Relaxed structures: amorphous SiO2/HfO2 with an oxide layer of 75% Pm and 25% Nb

Each slab has the added oxide between SiO2 below and HfO2 above. Learned potentials melted, quenched and relaxed it. DFT then relaxed only its middle, for up to 12 steps.

A slab (Hf24Nb2O110Pm6Si24), relaxed in r2SCAN:
166
Lattice="10.5 0 0 0 10.5 0 0 0 29" pbc="T T F"
O 6.755 5.609 5.03
O 3.919 6.022 5.02
O 9.316 6.219 5.038
O 10.026 8.776 5.037
O 8.464 3.611 5.205
O 1.366 6.71 5.203
O 8.96 0.891 5.419
Si 8.218 5.173 5.604
Si 10.4 7.28 5.604
O 2.693 2.35 5.717
Si 5.292 5.45 5.704
O 5.055 3.831 5.771
O 0.951 0.298 5.884
Si 9.948 10.167 5.887
Si 8.991 2.382 6.124
Si 2.692 6.386 6.055
O 4.995 1.237 6.412
Si 4.161 2.634 6.389
O 0.071 2.704 6.396
Si 1.38 1.749 6.483
O 3.12 7.67 6.949
O 5.299 9.043 7.023
O 2.547 5.173 7.148
O 5.401 6.365 7.071
O 8.339 5.241 7.223
O 10.437 7.407 7.235
O 9.418 9.768 7.385
Si 5.199 0.071 7.538
O 8.08 2.36 7.477
Si 4.609 7.704 7.606
O 3.86 3.095 7.911
O 1.715 1.569 8.046
O 6.625 0.3 8.245
Si 9.597 8.398 8.235
O 3.906 0.121 8.516
Si 3.162 4.442 8.475
O 8.208 7.57 8.504
Si 7.513 1.543 8.735
Si 8.342 5.941 8.663
Si 2.597 0.822 9.152
O 4.923 7.562 9.215
O 6.904 5.569 9.301
O 4.348 5.096 9.38
O 8.749 0.933 9.56
O 1.968 4.422 9.563
O 9.495 5.27 9.579
O 10.198 8.701 9.695
O 6.643 2.455 9.784
Si 5.495 6.135 9.846
O 1.772 10.168 9.883
O 2.932 1.949 10.219
Si 0.556 9.585 10.76
Si 9.058 1.36 11.089
O 9.406 2.943 11.064
Si 9.566 4.567 11.059
Si 2.062 4.847 11.14
Si 6.411 2.318 11.401
O 2.565 6.366 11.401
O 10.183 0.271 11.504
O 5.814 6.193 11.451
O 4.944 1.699 11.728
Si 3.34 2.22 11.745
O 0.537 4.755 11.672
O 7.618 1.307 11.927
O 3.045 3.808 11.948
O 8.417 5.316 11.926
O 1.193 8.632 11.868
O 6.407 3.724 12.16
Si 6.84 5.283 12.385
Si 2.086 7.443 12.554
O 2.682 1.231 12.791
O 3.318 8.11 13.34
Pm 4.148 10.201 13.315
O 1.05 6.655 13.512
O 6.72 5.686 13.931
O 7.828 9.435 14.231
O 5.665 1.139 14.372
Nb 7.403 0.598 14.93
O 8.791 1.773 14.943
O 3.171 5.676 15.052
Nb 1.253 5.694 15.153
O 9.559 5.855 15.313
Pm 7.913 7.372 15.329
O 3.87 9.925 15.508
O 0.883 3.896 15.585
Pm 5.171 4.531 15.713
O 3.74 2.779 16.124
Pm 9.091 3.814 16.13
Pm 3.797 7.755 16.203
Hf 4.622 1.083 16.432
O 6.668 2.937 16.397
O 6.03 6.638 16.364
O 1.447 7.006 16.433
O 6.602 10.381 16.488
Pm 1.86 3.008 17.628
O 3.027 0.823 17.837
O 7.936 8.209 17.931
O 8.002 4.759 17.995
O 2.888 5.151 17.97
O 0.347 1.183 18.148
O 0.192 4.862 18.101
O 5.463 4.733 18.199
O 2.756 8.34 18.156
O 5.374 8.33 18.225
O 5.472 1.288 18.29
O 8.015 1.301 18.276
O 0.243 8.372 18.325
Hf 6.783 3.016 18.535
Hf 6.673 6.531 18.462
Hf 1.467 6.552 18.532
Hf 6.852 10.009 18.543
Hf 1.481 10.028 18.625
O 3.037 3.006 19.609
Hf 9.491 1.372 19.721
Hf 9.433 4.747 19.712
Hf 4.042 4.806 19.691
Hf 9.318 8.225 19.723
Hf 4.072 1.284 19.79
Hf 4.076 8.313 19.794
O 8.188 6.51 19.856
O 8.273 9.945 19.935
O 8.221 3.11 19.954
O 2.922 6.581 20.026
O 5.469 6.545 20.13
O 2.921 10.066 20.079
O 5.489 3.023 20.194
O 0.196 3.053 20.191
O 0.214 6.518 20.186
O 5.51 10.043 20.172
O 0.258 10.109 20.232
O 4.334 1.295 21.859
O 9.584 1.3 21.857
O 4.338 4.796 21.86
O 9.587 4.801 21.858
O 4.34 8.301 21.862
O 9.591 8.293 21.86
O 1.609 1.295 22.053
O 6.858 1.296 22.056
O 1.613 4.796 22.055
O 6.862 4.797 22.054
O 1.617 8.295 22.053
O 6.865 8.294 22.055
Hf 0.495 3.046 22.34
Hf 5.744 3.047 22.343
Hf 0.497 6.546 22.344
Hf 5.748 6.545 22.344
Hf 0.497 10.044 22.34
Hf 5.745 10.044 22.344
Hf 3.08 1.294 23.442
Hf 8.329 1.296 23.441
Hf 3.08 4.793 23.443
Hf 8.332 4.796 23.443
Hf 3.083 8.294 23.445
Hf 8.334 8.295 23.444
O 4.371 3.045 23.812
O 9.622 3.048 23.809
O 4.375 6.543 23.813
O 9.626 6.545 23.815
O 4.375 10.046 23.817
O 9.624 10.048 23.808
O 1.931 3.043 23.869
O 7.181 3.047 23.87
O 1.934 6.546 23.873
O 7.185 6.545 23.872
O 1.933 10.043 23.869
O 7.184 10.044 23.87

A slab (Hf24Nb2O110Pm6Si24), relaxed in r2SCAN:
166
Lattice="10.5 0 0 0 10.5 0 0 0 30" pbc="T T F"
O 10.116 6.56 5.544
O 10.09 9.16 5.475
O 9.346 1.275 5.559
O 9.196 4.045 5.69
O 2.081 8.043 5.784
Si 0.441 7.893 6.056
O 7.469 5.895 6.225
Si 9.087 5.543 6.335
O 7.614 9.796 6.347
Si 9.2 10.285 6.25
O 4.703 9.292 6.374
O 5.853 1.203 6.541
Si 9.341 2.633 6.479
O 4.55 5.86 6.531
Si 3.198 8.731 6.856
Si 6.062 10.117 6.886
O 5.995 3.833 7.002
Si 6.083 5.442 6.998
O 0.166 2.857 7.382
Si 6.465 2.39 7.484
O 8.076 2.392 7.459
O 2.293 9.936 7.45
Si 3.392 6.002 7.732
O 0.282 7.858 7.697
O 10.027 10.475 7.656
O 1.754 5.787 7.799
O 9.614 5.577 7.912
O 3.493 7.612 8.009
O 6.267 6.156 8.441
Si 1.002 10.329 8.35
Si 0.398 6.431 8.508
O 6.15 9.936 8.502
O 3.85 4.76 8.702
O 1.461 1.271 8.931
Si 0.568 2.601 8.924
O 6.029 2.026 9.002
O 1.68 3.652 9.468
Si 6.244 0.559 9.712
O 0.939 9.44 9.707
O 9.832 3.23 9.822
Si 3.163 3.937 9.942
Si 6.734 5.98 9.974
O 8.195 5.348 10.102
O 0.213 5.993 10.058
O 3.837 2.55 10.426
O 7.643 0.547 10.538
Si 9.641 4.752 10.492
O 6.497 7.478 10.611
O 5.024 0.304 10.773
O 5.798 4.898 10.778
Si 1.047 10.115 11.177
O 2.328 0.599 11.326
O 3.231 4.831 11.313
Si 3.817 1.238 11.374
O 10.139 0.357 11.489
Si 8.59 0.71 11.885
Si 4.697 5.127 11.939
O 9.765 4.563 12.087
Si 6.251 7.442 12.233
O 1.306 8.903 12.197
O 8.53 2.241 12.441
O 4.807 6.662 12.373
O 7.56 6.803 12.824
O 4.136 1.478 12.947
O 7.984 10.274 13.056
Si 9.386 3.428 13.219
O 5.774 8.681 13.229
O 5.005 4.279 13.298
Si 1.835 9.024 13.726
O 0.244 2.906 13.89
O 3.323 8.457 13.918
Pm 5.979 0.524 14.053
Pm 8.927 7.931 14.178
O 1.76 0.038 14.288
O 8.298 4.074 14.277
Pm 2.304 2.295 14.52
O 0.798 8.108 14.546
Si 4.79 8.179 14.538
Nb 4.74 4.539 15.165
O 2.86 4.608 15.236
O 9.866 6.049 15.248
O 4.797 6.688 15.203
O 4.64 2.713 15.585
O 5.379 9.28 15.58
O 7.502 6.948 15.715
O 9.207 9.516 15.759
Nb 8.309 5.165 15.869
O 6.793 1.359 16.018
Pm 1.489 6.325 15.952
O 6.255 4.584 16.373
Pm 0.873 10.123 16.412
O 2.063 1.695 16.703
O 2.191 8.258 16.77
Hf 8.053 0.092 16.899
O 9.22 3.985 16.953
O 9.672 1.097 17.333
Pm 5.872 7.309 17.493
Hf 5.857 2.54 17.598
O 3.751 6.305 18.036
O 8.018 6.223 18.132
O 4.223 3.77 18.197
O 0.609 6.422 18.22
O 7.852 9.032 18.287
Hf 2.601 2.531 18.458
O 4.188 8.896 18.538
O 0.464 9.062 18.514
O 7.18 1.084 18.566
O 4.498 1.331 18.61
Hf 9.291 2.725 18.566
O 0.738 3.49 18.558
O 7.365 3.54 18.573
Hf 2.496 7.758 18.697
Hf 9.418 7.537 18.799
O 2.139 0.946 19.584
O 5.872 6.325 19.652
Hf 4.172 5.131 19.824
Hf 0.711 5.079 19.933
Hf 7.477 5.092 19.913
Hf 4.079 10.292 19.869
O 9.466 1.058 19.966
Hf 7.724 10.277 19.987
Hf 0.546 10.338 20.05
O 2.365 6.282 20.181
O 2.501 3.748 20.335
O 9.352 3.813 20.343
O 9.458 6.306 20.285
O 9.315 8.987 20.445
O 2.37 9.08 20.422
O 5.907 9.566 20.442
O 5.807 3.935 20.51
O 0.618 5.013 22.075
O 4.133 5.01 22.076
O 7.622 5.015 22.078
O 0.623 10.265 22.078
O 4.134 10.26 22.082
O 7.634 10.265 22.079
O 0.623 2.489 22.268
O 4.126 2.484 22.266
O 7.623 2.488 22.27
O 0.628 7.74 22.264
O 4.131 7.737 22.27
O 7.629 7.738 22.275
Hf 2.374 3.603 22.556
Hf 5.875 3.607 22.561
Hf 9.372 3.608 22.559
Hf 2.379 8.856 22.561
Hf 5.882 8.855 22.564
Hf 9.379 8.86 22.561
Hf 0.624 1.023 23.66
Hf 4.127 1.022 23.661
Hf 7.626 1.022 23.661
Hf 0.625 6.273 23.655
Hf 4.128 6.269 23.658
Hf 7.628 6.27 23.662
O 2.375 4.98 24.02
O 5.877 4.98 24.034
O 9.373 4.981 24.03
O 2.376 10.231 24.028
O 5.883 10.232 24.033
O 9.379 10.231 24.035
O 2.375 2.172 24.086
O 5.872 2.173 24.09
O 9.374 2.174 24.088
O 2.376 7.42 24.086
O 5.876 7.422 24.091
O 9.382 7.423 24.088

A slab (Hf24Nb2O110Pm6Si24), relaxed in r2SCAN:
166
Lattice="10.5 0 0 0 10.5 0 0 0 30" pbc="T T F"
O 8.869 8.301 5.479
O 10.175 5.834 5.6
O 0.759 0.532 5.736
O 6.502 7.397 5.726
O 6.655 10.052 5.729
O 0.396 3.266 5.782
O 6.299 2.237 5.865
O 8.28 4 5.88
O 0.887 8.255 6.041
Si 7.415 8.677 6.123
Si 10.03 7.358 6.167
Si 9.808 4.388 6.275
O 5.803 4.938 6.278
Si 6.811 3.659 6.472
Si 0.844 1.93 6.587
Si 6.358 0.833 6.71
Si 0.954 9.727 6.722
Si 6.037 6.415 6.921
O 2.39 1.992 7.15
O 4.859 0.7 7.426
O 2.43 9.941 7.39
O 7.738 0.859 7.609
O 4.779 7.23 7.563
O 9.678 7.114 7.73
O 10.159 9.803 7.744
O 10.222 1.77 7.787
O 7.6 8.695 7.766
Si 3.263 0.778 7.86
O 9.866 4.404 7.889
O 6.827 3.411 8.068
O 7.197 6.24 8.08
Si 9.21 0.554 8.256
Si 8.287 7.394 8.498
O 2.878 5.903 8.63
O 4.265 3.652 8.887
Si 3.914 7.117 8.906
Si 5.811 3.204 9.352
O 1.524 3.827 9.413
Si 10.457 4.355 9.382
O 3.16 0.711 9.457
Si 2.993 4.499 9.476
O 3.3 8.496 9.488
O 9.094 0.211 9.813
O 5.978 1.702 10.01
O 5.005 6.662 10.03
O 8.417 7.977 9.997
O 10.358 5.75 10.275
O 9.442 3.597 10.443
Si 3.261 9.863 10.379
O 6.083 4.249 10.576
Si 8.622 9.438 10.705
O 3.53 4.799 11.017
Si 5.066 5.439 11.063
O 4.653 10.104 11.177
Si 5.968 0.606 11.255
O 1.916 9.879 11.271
O 7.213 9.999 11.3
Si 9.553 4.92 11.499
O 9.786 9.147 11.813
O 8.199 5.7 11.941
Si 0.884 9.252 12.357
O 5.648 5.96 12.459
O 5.937 1.27 12.707
O 10.383 4.515 12.775
O 1.364 7.746 12.764
Si 7.156 6.157 13.102
O 2.901 5.739 13.64
O 3.863 8.238 13.576
O 0.627 10.109 13.674
Pm 1.696 3.947 13.845
Si 2.604 7.297 13.778
O 7.472 7.606 13.789
O 3.609 2.588 14.072
Pm 5.79 3.084 14.218
Pm 5.247 9.742 14.323
O 7.069 5.123 14.36
Pm 9.25 9.279 14.5
O 3.578 0.194 15.312
O 6.381 1.222 15.312
O 1.945 7.505 15.324
O 8.87 0.901 15.383
Si 3.131 1.718 15.405
O 1.491 1.912 15.368
O 9.604 6.938 15.779
O 1.35 4.912 15.871
Pm 7.373 6.619 16.117
O 6.209 8.616 16.23
Nb 0.798 6.552 16.435
O 10.255 9.54 16.44
O 6.592 3.477 16.528
Hf 0.065 1.206 16.594
O 3.695 2.555 16.641
Nb 7.577 1.747 16.657
O 9.251 2.928 16.745
O 6.762 0.588 17.971
O 9.124 0.676 18.064
O 4.625 5.38 18.111
O 1.088 7.817 18.067
O 1.16 0.02 18.248
O 0.758 2.579 18.157
Pm 2.774 3.83 18.192
O 0.648 5.336 18.212
O 7.964 5.49 18.183
O 4.25 7.933 18.17
O 8.006 8.312 18.207
Hf 5.97 9.15 18.161
O 4.262 10.406 18.344
Hf 9.842 9.182 18.402
Hf 6.205 4.178 18.462
Hf 9.629 3.793 18.659
Hf 2.701 9.136 18.682
O 7.726 2.844 18.863
O 5.01 2.839 19.155
Hf 8.053 1.085 19.812
Hf 4.418 6.58 19.774
Hf 7.963 6.734 19.831
O 6.161 7.772 19.808
Hf 4.355 1.175 19.885
Hf 0.951 1.325 19.856
O 2.643 2.336 19.939
Hf 0.966 6.494 19.883
O 9.793 7.694 19.911
O 2.648 7.732 20.125
O 9.747 2.426 20.176
O 2.704 5.23 20.224
O 6.229 0.131 20.328
O 9.66 5.172 20.302
O 6.254 5.251 20.267
O 9.694 10.308 20.27
O 2.645 10.353 20.345
O 0.945 1.092 21.958
O 4.449 1.087 21.957
O 7.953 1.091 21.961
O 0.949 6.342 21.97
O 4.451 6.337 21.966
O 7.956 6.34 21.965
O 0.952 3.815 22.166
O 4.448 3.811 22.155
O 7.953 3.814 22.16
O 0.953 9.062 22.158
O 4.454 9.06 22.152
O 7.957 9.062 22.155
Hf 6.201 4.928 22.447
Hf 2.703 10.177 22.437
Hf 6.205 10.178 22.441
Hf 9.704 10.181 22.444
Hf 2.701 4.929 22.453
Hf 9.703 4.931 22.454
Hf 0.95 2.339 23.548
Hf 4.449 2.34 23.543
Hf 7.951 2.342 23.547
Hf 4.454 7.593 23.547
Hf 7.955 7.594 23.548
Hf 0.953 7.596 23.553
O 2.699 1.046 23.909
O 6.2 1.047 23.914
O 9.701 1.049 23.918
O 2.703 6.301 23.924
O 6.206 6.298 23.918
O 9.702 6.301 23.928
O 2.703 3.488 23.98
O 6.197 3.488 23.97
O 9.7 3.49 23.98
O 2.706 8.743 23.971
O 6.204 8.74 23.969
O 9.704 8.745 23.975

A slab (Hf24Nb2O110Pm6Si24), relaxed in r2SCAN:
166
Lattice="10.5 0 0 0 10.5 0 0 0 29" pbc="T T F"
O 4.819 0.511 5.002
O 2.461 5.691 5.165
O 5.513 8.206 5.154
O 10.147 10.12 5.242
O 2.208 0.648 5.33
O 5.112 5.533 5.343
O 7.657 6.452 5.307
O 1.726 8.403 5.269
O 7.354 10.024 5.27
O 3.628 3.132 5.356
O 10.402 6.494 5.536
Si 5.764 9.775 5.597
Si 3.611 1.467 5.678
Si 6.106 6.777 5.746
Si 1.202 9.896 5.748
Si 3.704 4.766 5.768
Si 1.471 6.856 5.803
Si 8.765 9.824 6.087
Si 8.962 6.721 6.278
O 8.879 8.307 6.683
O 5.441 9.821 7.204
O 8.666 0.412 7.276
O 3.866 1.414 7.279
O 8.414 3.063 7.424
O 3.632 4.993 7.389
O 1.766 6.825 7.412
O 6.324 6.992 7.351
O 1.096 9.805 7.353
O 8.94 5.704 7.557
Si 5.03 0.634 8.096
O 6.371 1.542 8.146
Si 7.987 1.631 8.073
O 0.826 1.578 8.192
Si 3.048 6.274 8.234
Si 8.961 4.293 8.354
O 4.09 7.516 8.432
Si 0.879 0.058 8.729
O 0.04 3.918 8.715
Si 5.622 7.093 8.778
Si 0.92 2.753 9.283
O 2.48 3.088 9.543
O 5.718 5.663 9.541
O 4.643 0.362 9.639
O 8.446 1.62 9.647
O 2.576 5.782 9.677
O 6.247 8.215 9.739
O 2.15 10.356 9.695
O 8.309 4.563 9.785
O 10.156 10.233 9.754
Si 3.37 0.27 10.617
Si 9.581 1.012 10.641
O 0.305 2.144 10.668
O 4.758 3.631 10.904
Si 3.204 3.208 10.985
Si 5.572 5.025 11.031
O 0.214 5.561 10.973
Si 1.784 5.726 11.074
Si 7.071 8.443 11.096
O 8.326 7.446 11.189
Hf 8.785 5.56 11.439
O 7.254 9.995 11.357
O 3.211 1.637 11.534
O 3.508 9.54 11.675
O 2.383 4.357 11.824
O 4.586 6.105 11.808
O 2.021 7.195 11.753
O 6.89 4.939 11.934
O 9.354 0.775 12.212
O 6.15 8.108 12.518
Si 2.594 8.471 12.495
Si 5.052 7.006 13.04
Pm 6.672 10.339 13.432
O 9.526 5.353 13.452
O 1.546 9.204 13.477
O 3.75 7.895 13.559
Pm 0.225 0.644 13.976
O 5.59 6.2 14.291
O 5.976 1.857 14.354
O 10.084 2.83 14.458
O 8.507 10.198 14.667
Nb 0.016 4.641 14.832
O 3.506 3.404 14.918
O 1.855 5.54 14.875
O 2.608 0.789 15.071
Nb 4.286 1.692 15.311
Pm 7.884 2.867 15.505
Pm 2.793 8.979 15.514
O 4.915 10.208 15.487
Si 2.733 4.516 15.829
O 6.356 4.316 16.086
O 7.249 7.802 16.125
O 9.307 4.672 16.198
Hf 5.839 6.373 16.198
Hf 8.885 9.01 16.215
O 10.436 0.115 16.343
O 0.04 7.903 16.422
O 1.376 3.813 16.463
O 4.452 7.743 16.534
O 3.845 5.05 16.927
O 4.718 2.094 17.063
Pm 5.571 9.472 17.565
O 7.381 2.451 17.785
O 7.849 9.713 17.797
Hf 5.792 3.696 17.918
O 2.1 9.267 17.851
Hf 0.792 0.479 18.086
O 2.049 2.069 18.074
O 1.366 5.785 18.249
O 6.359 5.7 18.253
Hf 0.589 7.608 18.32
Hf 0.683 3.824 18.41
O 10.043 1.965 18.69
O 9.236 7.198 18.898
O 10.278 9.502 19.121
O 4.342 0.363 19.205
O 4.485 8.01 19.18
O 9.38 4.343 19.252
Pm 3.461 5.874 19.31
O 4.401 3.7 19.377
Hf 3.268 2.072 19.621
Hf 8.315 2.376 19.582
Hf 7.923 5.787 19.567
Hf 8.403 9.17 19.665
Hf 3.124 9.278 19.696
O 1.85 0.498 20.125
O 7.514 0.518 20.097
O 1.82 3.812 20.05
O 7.005 3.911 20.073
O 1.851 7.637 20.071
O 7.142 7.616 20.17
O 3.078 2.255 21.742
O 3.073 5.754 21.741
O 3.079 9.268 21.743
O 8.33 2.255 21.76
O 8.326 5.759 21.759
O 8.334 9.265 21.76
O 0.548 2.255 21.946
O 0.545 5.754 21.942
O 5.8 5.759 21.946
O 0.551 9.257 21.948
O 5.804 2.257 21.952
O 5.806 9.26 21.951
Hf 1.665 0.507 22.228
Hf 6.92 0.508 22.245
Hf 1.662 4.005 22.225
Hf 6.916 4.008 22.242
Hf 1.66 7.506 22.224
Hf 6.915 7.508 22.243
Hf 4.325 2.257 23.332
Hf 9.582 2.253 23.342
Hf 4.324 5.757 23.33
Hf 9.58 5.753 23.341
Hf 4.328 9.26 23.331
Hf 9.584 9.255 23.343
O 3.034 0.512 23.703
O 8.289 0.507 23.721
O 3.031 4.008 23.699
O 8.284 4.006 23.716
O 3.031 7.509 23.693
O 8.285 7.508 23.716
O 0.232 0.504 23.763
O 5.474 0.507 23.765
O 0.227 4.004 23.76
O 5.471 4.01 23.76
O 0.228 7.502 23.758
O 5.47 7.507 23.761

A slab (Hf24Nb2O110Pm6Si24), relaxed in r2SCAN:
166
Lattice="10.5 0 0 0 10.5 0 0 0 30" pbc="T T F"
O 3.032 5.545 5.488
O 1.016 7.548 5.522
O 3.666 2.724 5.564
O 10.329 9.98 5.713
O 8.821 7.913 5.789
O 4.324 0.111 5.949
O 6.169 8.656 5.913
O 1.853 0.997 6.096
O 9.912 2.078 6.209
O 6.963 6.157 6.153
Si 2.386 6.914 6.17
O 3.54 8.05 6.15
Si 10.304 8.427 6.191
Si 3.625 4.202 6.254
Si 3.38 1.358 6.416
Si 0.332 0.782 6.531
Si 7.364 7.682 6.456
Si 4.714 9.126 6.494
O 7.902 3.769 6.641
O 5.187 4.408 6.621
O 10.488 4.592 6.933
Si 6.7 4.818 6.998
Si 9.413 3.357 7.076
O 2.556 3.998 7.477
O 1.871 6.428 7.653
O 10.494 8.426 7.821
Si 1.29 4.928 7.889
O 3.558 1.579 8.023
O 0.295 0.471 8.135
O 7.48 7.823 8.056
O 4.841 9.188 8.095
O 9.469 2.91 8.637
O 6.757 5.049 8.61
Si 10.331 9.633 8.91
O 4.723 3.605 9.237
Si 4.027 2.163 9.436
O 0.918 4.527 9.401
O 8.776 9.66 9.365
Si 7.612 8.528 9.546
Si 4.8 9.828 9.571
Si 5.968 4.395 9.847
O 4.949 0.916 9.924
Si 10.287 3.486 9.923
O 3.436 9.229 10.138
O 6.231 9.275 10.096
O 0.788 9.337 10.167
O 2.894 2.462 10.53
O 6.947 3.431 10.711
O 0.367 2.224 10.782
O 9.37 4.383 10.896
O 5.412 5.482 10.893
O 7.778 7.747 10.961
Si 2.126 9.283 11.094
Si 1.766 1.863 11.515
O 2.199 0.314 11.765
Si 8.078 3.954 11.756
O 2.193 8.189 12.219
Nb 6.701 8.811 12.389
O 7.508 5.33 12.502
Si 5.837 5.532 12.46
O 7.582 10.463 12.517
O 5.016 9.561 12.626
O 8.46 2.886 12.843
O 1.877 2.488 12.998
O 5.282 6.902 13.022
O 0.031 0.423 13.347
O 5.409 4.199 13.288
O 10.207 7.883 13.634
Hf 8.749 1.088 13.676
O 2.384 5.017 13.698
Pm 3.797 0.395 13.895
Pm 3.111 7.09 14.003
O 7.336 8.187 13.96
Si 2.27 3.531 14.203
Pm 8.768 6.235 14.538
Nb 0.231 9.352 14.467
O 3.753 2.825 14.632
O 2.189 9.477 14.651
Si 5.064 3.82 14.843
O 8.845 10.134 15.138
O 8.789 2.173 15.432
O 6.19 2.812 15.475
O 1.359 3.27 15.512
O 4.666 5.191 15.573
O 4.786 9.994 15.631
O 0.111 6.141 15.733
Si 7.653 3.003 16.248
O 7.9 4.591 16.186
Pm 6.856 9.113 16.238
O 7.776 7.131 16.267
O 2.894 7.258 16.408
O 0.245 9.058 16.372
O 1.863 1.213 16.994
Si 1.802 2.857 17.062
Pm 2.978 9.6 17.064
Pm 9.824 0.723 17.199
Hf 0.352 7.151 17.314
Hf 3.822 5.735 17.41
O 3.038 3.827 17.511
O 7.83 2.258 17.695
Hf 7.256 5.881 17.74
O 5.512 7.232 17.683
O 5.654 4.558 18.034
O 8.229 9.681 18.015
O 0.645 3.197 18.165
O 9.224 6.82 18.457
O 1.412 8.679 18.498
O 1.66 6.036 18.566
O 4.749 9.57 18.775
O 8.396 4.508 18.904
O 4.662 1.973 19.432
O 9.604 0.959 19.473
O 4.098 5.932 19.489
Hf 8.346 2.596 19.67
Hf 5.179 7.655 19.669
Hf 4.917 3.928 19.807
Hf 1.251 4.348 19.8
O 6.913 6.494 19.834
Hf 8.519 9.839 19.965
Hf 1.423 7.696 20.144
Hf 5.284 0.341 20.211
O 7.151 0.934 20.158
Hf 8.776 5.808 20.32
O 2.977 3.675 20.548
O 0.231 6.055 20.54
O 6.717 3.503 20.63
O 10.021 3.547 20.6
O 3.293 8.3 20.623
O 10.125 8.67 20.61
O 6.611 8.953 20.586
O 1.443 4.821 22.233
O 4.952 4.821 22.229
O 8.448 4.82 22.233
O 1.446 10.074 22.233
O 4.954 10.076 22.227
O 8.457 10.07 22.236
O 1.447 2.297 22.421
O 4.95 2.3 22.422
O 8.447 2.293 22.422
O 1.451 7.549 22.424
O 8.457 7.546 22.424
O 4.955 7.551 22.413
Hf 3.198 3.417 22.715
Hf 6.701 3.417 22.716
Hf 10.196 3.416 22.715
Hf 3.204 8.668 22.711
Hf 6.708 8.669 22.711
Hf 10.204 8.669 22.722
Hf 1.449 0.832 23.814
Hf 4.951 0.834 23.811
Hf 8.45 0.832 23.817
Hf 1.448 6.083 23.813
Hf 4.951 6.086 23.806
Hf 8.45 6.081 23.814
O 3.199 1.985 24.241
O 6.699 1.986 24.246
O 10.198 1.984 24.242
O 3.199 4.796 24.179
O 6.701 4.795 24.185
O 10.198 4.792 24.185
O 3.204 7.236 24.236
O 6.699 7.236 24.236
O 10.201 7.234 24.249
O 3.205 10.044 24.178
O 6.702 10.045 24.18
O 10.204 10.043 24.194
